Relaxed structures from a DFT study of NH adsorbed on bare W(110)

They can include metastable forms and reference structures, such as a clean host or a free molecule. Learned potentials proposed many of the starting structures, and made any amorphous part.

A slab (HNW64), relaxed in r2SCAN+rVV10 with the first 32 atoms held:
66
Lattice="10.9511 0 0 -3.6504 10.3248 0 0 0 24" pbc="T T F"
W 0.913 1.291 5
W 3.65 1.291 5
W 6.388 1.291 5
W 9.126 1.291 5
W 0 3.872 5
W 2.738 3.872 5
W 5.476 3.872 5
W 8.213 3.872 5
W -0.913 6.453 5
W 1.825 6.453 5
W 4.563 6.453 5
W 7.301 6.453 5
W -1.825 9.034 5
W 0.913 9.034 5
W 3.65 9.034 5
W 6.388 9.034 5
W 0 0 7.235
W 2.738 0 7.235
W 5.476 0 7.235
W 8.213 0 7.235
W -0.913 2.581 7.235
W 1.825 2.581 7.235
W 4.563 2.581 7.235
W 7.301 2.581 7.235
W -1.825 5.162 7.235
W 0.913 5.162 7.235
W 3.65 5.162 7.235
W 6.388 5.162 7.235
W -2.738 7.744 7.235
W 0 7.744 7.235
W 2.738 7.744 7.235
W 5.476 7.744 7.235
W 0.911 1.288 9.479
W 3.65 1.293 9.476
W 6.385 1.295 9.479
W 9.124 1.291 9.479
W -0.015 3.864 9.459
W 2.729 3.876 9.486
W 5.47 3.875 9.475
W 8.208 3.873 9.479
W -0.91 6.447 9.486
W 1.826 6.452 9.492
W 4.556 6.46 9.486
W 7.299 6.452 9.476
W -1.821 9.031 9.478
W 0.919 9.034 9.487
W 6.389 9.036 9.479
W 3.652 9.05 9.459
W 8.201 0 11.634
W 10.941 0.007 11.64
W -0.917 2.592 11.634
W 1.822 2.578 11.627
W 4.548 2.595 11.639
W 7.294 2.586 11.642
W -1.818 5.164 11.644
W 6.37 5.172 11.639
W -2.735 7.738 11.64
W 5.477 7.747 11.627
W -0.906 10.323 11.64
W 1.825 10.317 11.644
W 0.886 5.143 11.688
W 3.669 5.149 11.683
W -0.057 7.783 11.656
W 2.747 7.775 11.688
N 2.233 6.164 12.914
H 2.195 6.191 13.93

A slab (HNW64), relaxed in rev-vdW-DF2 with the first 32 atoms held:
66
Lattice="10.9873 0 0 -3.6624 10.3589 0 0 0 24.0792" pbc="T T F"
W 0.916 1.295 5.016
W 3.662 1.295 5.016
W 6.409 1.295 5.016
W 9.156 1.295 5.016
W 0 3.885 5.016
W 2.747 3.885 5.016
W 5.494 3.885 5.016
W 8.24 3.885 5.016
W -0.916 6.474 5.016
W 1.831 6.474 5.016
W 4.578 6.474 5.016
W 7.325 6.474 5.016
W -1.831 9.064 5.016
W 0.916 9.064 5.016
W 3.662 9.064 5.016
W 6.409 9.064 5.016
W 0 0 7.259
W 2.747 0 7.259
W 5.494 0 7.259
W 8.24 0 7.259
W -0.916 2.59 7.259
W 1.831 2.59 7.259
W 4.578 2.59 7.259
W 7.325 2.59 7.259
W -1.831 5.179 7.259
W 0.916 5.179 7.259
W 3.662 5.179 7.259
W 6.409 5.179 7.259
W -2.747 7.77 7.259
W 0 7.77 7.259
W 2.747 7.77 7.259
W 5.494 7.77 7.259
W 0.913 1.298 9.505
W 3.661 1.296 9.507
W 6.408 1.295 9.506
W 9.156 1.297 9.503
W -0.002 3.886 9.5
W 2.743 3.886 9.505
W 5.479 3.88 9.487
W 8.232 3.888 9.513
W -0.921 6.481 9.513
W 1.83 6.473 9.503
W 4.58 6.468 9.512
W 7.327 6.473 9.522
W -1.832 9.079 9.487
W 0.915 9.066 9.506
W 3.665 9.062 9.504
W 6.416 9.065 9.512
W 5.482 0.008 11.671
W 8.241 0.006 11.673
W 1.825 2.594 11.672
W 4.575 2.606 11.665
W 7.322 2.586 11.66
W 10.061 2.597 11.67
W -1.792 5.152 11.709
W 0.905 5.187 11.67
W 3.675 5.184 11.677
W 6.388 5.177 11.724
W -2.752 7.791 11.724
W 0.002 7.774 11.66
W 2.741 7.767 11.673
W 5.424 7.818 11.678
W 7.324 10.346 11.677
W -0.932 10.356 11.665
N 7.804 6.136 12.954
H 7.764 6.164 13.979

A slab (HNW64), relaxed in vdW-DF2 with the first 32 atoms held:
66
Lattice="11.2424 0 0 -3.7475 10.5994 0 0 0 24.6384" pbc="T T F"
W 0.937 1.325 5.133
W 3.747 1.325 5.133
W 6.558 1.325 5.133
W 9.369 1.325 5.133
W 0 3.975 5.133
W 2.811 3.975 5.133
W 5.622 3.975 5.133
W 8.431 3.975 5.133
W -0.937 6.625 5.133
W 1.873 6.625 5.133
W 4.684 6.625 5.133
W 7.495 6.625 5.133
W -1.874 9.274 5.133
W 0.937 9.274 5.133
W 3.747 9.274 5.133
W 6.558 9.274 5.133
W 0 0 7.427
W 2.811 0 7.427
W 5.622 0 7.427
W 8.431 0 7.427
W -0.937 2.65 7.427
W 1.873 2.65 7.427
W 4.684 2.65 7.427
W 7.495 2.65 7.427
W -1.874 5.299 7.427
W 0.937 5.299 7.427
W 3.747 5.299 7.427
W 6.558 5.299 7.427
W -2.811 7.95 7.427
W 0 7.95 7.427
W 2.811 7.95 7.427
W 5.622 7.95 7.427
W 0.934 1.328 9.729
W 3.747 1.325 9.731
W 6.556 1.326 9.73
W 9.37 1.327 9.727
W 0 3.975 9.721
W 2.807 3.976 9.729
W 5.606 3.972 9.713
W 8.424 3.978 9.739
W -0.942 6.631 9.739
W 1.872 6.623 9.727
W 4.686 6.617 9.736
W -1.877 9.29 9.713
W 0.935 9.276 9.73
W 3.748 9.274 9.726
W 6.566 9.275 9.736
W 7.497 6.623 9.751
W 5.608 0.009 11.946
W 8.432 0.009 11.949
W 7.488 2.645 11.933
W 1.867 2.655 11.948
W 4.681 2.666 11.942
W 10.296 2.655 11.946
W 0.928 5.307 11.946
W 2.802 7.947 11.949
W 0.002 7.957 11.933
W 5.535 8.01 11.948
W -0.953 10.597 11.942
W -1.81 5.255 11.985
W 3.768 5.303 11.953
W 6.533 5.299 12.008
W -2.818 7.974 12.008
W 7.499 10.579 11.953
N 8.018 6.255 13.245
H 7.982 6.28 14.264

A slab (HNW64), relaxed in RPBE with the first 32 atoms held:
66
Lattice="11.0749 0 0 -3.6916 10.4415 0 0 0 24.2712" pbc="T T F"
W 0.923 1.306 5.057
W 3.691 1.306 5.057
W 6.46 1.306 5.057
W 9.229 1.306 5.057
W 0 3.916 5.057
W 2.769 3.916 5.057
W 5.538 3.916 5.057
W 8.306 3.916 5.057
W -0.923 6.526 5.057
W 1.846 6.526 5.057
W 4.615 6.526 5.057
W 7.383 6.526 5.057
W -1.846 9.136 5.057
W 0.923 9.136 5.057
W 3.691 9.136 5.057
W 6.46 9.136 5.057
W 0 0 7.317
W 2.769 0 7.317
W 5.538 0 7.317
W 8.306 0 7.317
W -0.923 2.61 7.317
W 1.846 2.61 7.317
W 4.615 2.61 7.317
W 7.384 2.61 7.317
W -1.846 5.22 7.317
W 0.923 5.22 7.317
W 3.691 5.22 7.317
W 6.46 5.22 7.317
W -2.769 7.831 7.317
W 0 7.831 7.317
W 2.769 7.831 7.317
W 5.538 7.831 7.317
W 0.92 1.309 9.584
W 3.691 1.306 9.585
W 6.458 1.305 9.584
W 9.23 1.307 9.582
W -0.003 3.918 9.58
W 2.765 3.917 9.584
W 5.523 3.911 9.566
W 8.298 3.919 9.592
W -0.929 6.532 9.592
W 1.844 6.524 9.581
W 4.617 6.519 9.592
W 7.385 6.524 9.602
W 0.923 9.138 9.584
W 3.694 9.134 9.583
W 6.467 9.136 9.592
W -1.846 9.151 9.566
W 5.526 0.008 11.763
W 8.308 0.005 11.766
W 1.84 2.614 11.765
W 4.612 2.626 11.758
W 7.38 2.605 11.752
W 10.14 2.619 11.763
W -1.811 5.196 11.808
W 0.911 5.229 11.763
W 3.706 5.225 11.769
W 6.442 5.215 11.82
W 0.004 7.835 11.752
W 2.765 7.828 11.766
W -2.77 7.85 11.82
W 5.466 7.881 11.772
W -0.939 10.439 11.758
W 7.384 10.427 11.769
N 7.861 6.188 13.062
H 7.827 6.212 14.084
